Relaxed structures: PbO on InSe

In the stack, the two sheets are strained by up to about 3% to share a cell.

The stack (In24O22Pb22Se24), relaxed in r2SCAN+rVV10:
92
Lattice="12.2501 0 0 -3.8721 13.804 0 0 0 25.4272" pbc="T T F"
Se 2.053 1.14 7.006
Se 6.134 1.14 7.007
Se 10.22 1.139 7.008
Se 0.065 4.591 7.007
Se 4.149 4.592 7.005
Se 8.229 4.592 7.007
Se -1.926 8.043 7.007
Se 2.16 8.042 7.007
Se 6.244 8.043 7.007
Se 0.168 11.493 7.008
Se 4.253 11.492 7.008
Se 8.337 11.493 7.007
In 0.008 0.011 8.272
In 4.088 0.011 8.273
In 8.172 0.01 8.272
In 2.104 3.462 8.271
In 6.183 3.462 8.272
In 10.268 3.462 8.271
In 0.113 6.912 8.273
In 4.198 6.912 8.273
In 8.278 6.913 8.273
In -1.878 10.363 8.274
In 2.205 10.362 8.273
In 6.291 10.363 8.273
In 0.007 0.009 11.066
In 4.088 0.008 11.066
In 8.168 0.009 11.061
In 2.104 3.46 11.06
In 6.184 3.46 11.064
In 10.265 3.462 11.056
In 0.112 6.915 11.062
In 4.197 6.914 11.065
In 8.279 6.912 11.068
In -1.877 10.363 11.07
In 2.205 10.364 11.066
In 6.29 10.364 11.07
Se 2.051 1.146 12.336
Se 6.129 1.134 12.333
Se 10.213 1.144 12.319
Se 0.07 4.591 12.316
Se 4.151 4.595 12.334
Se 8.232 4.583 12.331
Se -1.921 8.036 12.342
Se 2.166 8.04 12.333
Se 6.246 8.043 12.343
Se 0.165 11.489 12.343
Se 4.249 11.495 12.336
Se 8.335 11.496 12.345
Pb 10.719 0.793 16.007
Pb 7.026 2.058 15.997
Pb 3.325 3.303 15.995
Pb -0.371 4.562 16.009
Pb 8.192 5.826 15.998
Pb 4.497 7.071 15.991
Pb 0.799 8.329 15.996
Pb 9.362 9.584 15.993
Pb 5.676 10.834 15.994
Pb 1.98 12.093 15.991
Pb -1.715 13.341 15.994
O 0.315 0.168 17.231
O 6.435 0.172 17.201
O 2.741 1.421 17.204
O 8.867 1.424 17.229
O 5.174 2.68 17.222
O 11.298 2.677 17.212
O 1.482 3.935 17.228
O 7.607 3.939 17.206
O 3.913 5.188 17.201
O 10.033 5.192 17.233
O 0.221 6.447 17.209
O 6.343 6.447 17.226
O 2.652 7.7 17.221
O 8.779 7.704 17.207
O -1.043 8.956 17.227
O 5.084 8.953 17.202
O 1.392 10.211 17.202
O 7.518 10.209 17.228
O -2.301 11.463 17.205
O 3.825 11.463 17.222
O 0.133 12.718 17.223
O 6.254 12.715 17.208
Pb 4.589 0.797 18.431
Pb 0.898 2.051 18.435
Pb 9.451 3.308 18.436
Pb 5.759 4.563 18.431
Pb 2.068 5.818 18.432
Pb -1.627 7.075 18.435
Pb 6.931 8.328 18.433
Pb 3.238 9.582 18.43
Pb -0.455 10.837 18.432
Pb 8.104 12.09 18.434
Pb 4.408 13.346 18.432
